AgInMnTe2 (I-4m2)

This crystal was built from AgTlMnTe2 (I-4m2; itself a constructed crystal) by replacing Tl by In.

Method
We optimised the atoms and lattice with plane-wave PBEsol in VASP, keeping the symmetry. We then ran the hybrid HSE06 (VASP) and r2SCAN (VASP) on the result. For comparison we relaxed it with the machine-learned potential SevenNet-l3i5.

Computing times, on virtual CPUs of a shared Intel Xeon server
Method | k-points | One run
PBEsol (VASP) | 4×5×5 | not given
r2SCAN (VASP) | 4×5×5 | not given
HSE06 (VASP) | 3×3×3 | not given
SevenNet-l3i5 | n/a | under 1 s on 1 CPU
PBEsol+DMFT (w2dynamics) | 8×8×8 | 6.6 min on 8 CPUs
One run is the wall time to compute the 10-atom cell from scratch, at fixed geometry with those k-points, plus any analysis of its bands, orbitals and charges, which differs between methods. DMFT's k-points and times are for primitive cells, which can have fewer atoms, and one run covers its bands and all the iterations of its loop.

Spin-orbit coupling is left out of the properties listed below, though the crystal holds Te. The formation energy's elemental references include antiferromagnetic fcc Mn. Bulk AgInMnTe2 was computed with one antiparallel order, which can lower its symmetry. At its relaxed geometry under PBEsol, the parallel order ends about 180 meV per magnetic atom higher, and no other order was tried.

Structure
{"space_group": "I-4m2 (No. 119)", "abc_angstrom": [4.203, 4.203, 14.788], "angles": [90, 90, 90], "sites": [["Mn", "2d", 0.5, 0, 0.25], ["Ag", "2c", 0, 0.5, 0.25], ["Te", "4e", 0, 0, 0.3706], ["In", "2a", 0, 0, 0]]}

In has 8 Te at 3.53 Å.

Properties
Property | Method and value
Band gap (eV) | PBEsol gives 0.32, HSE06 gives 0.81, r2SCAN gives 0.62
Formation energy (eV/atom) | PBEsol gives −0.061, SevenNet-l3i5 gives −0.073
Volume per atom (Å³) | PBEsol gives 26.13, SevenNet-l3i5 gives 29.26

In PBEsol the gap is indirect; the valence edge is mainly Te p; the conduction edge is mainly Mn d and In p. r2SCAN-L in the program VASP has no result, as it failed a test of convergence. Dynamical mean-field theory (PBEsol+DMFT in w2dynamics; U = 6 eV and J = 0.76 eV on Mn d; a static U of 2 eV on Te p) describes the paramagnet at 600 K. Such results depend on U and J, and a gap is typically 0.6 eV off. The paramagnet is an insulator, whose states are 18% Mn d just below the gap and 4% just above. It has a gap of about 0.6 eV and unscreened d moments of up to 4.7 μB.

Stability
At 0 K, SevenNet-l3i5 finds a vibration that is very soft or unstable.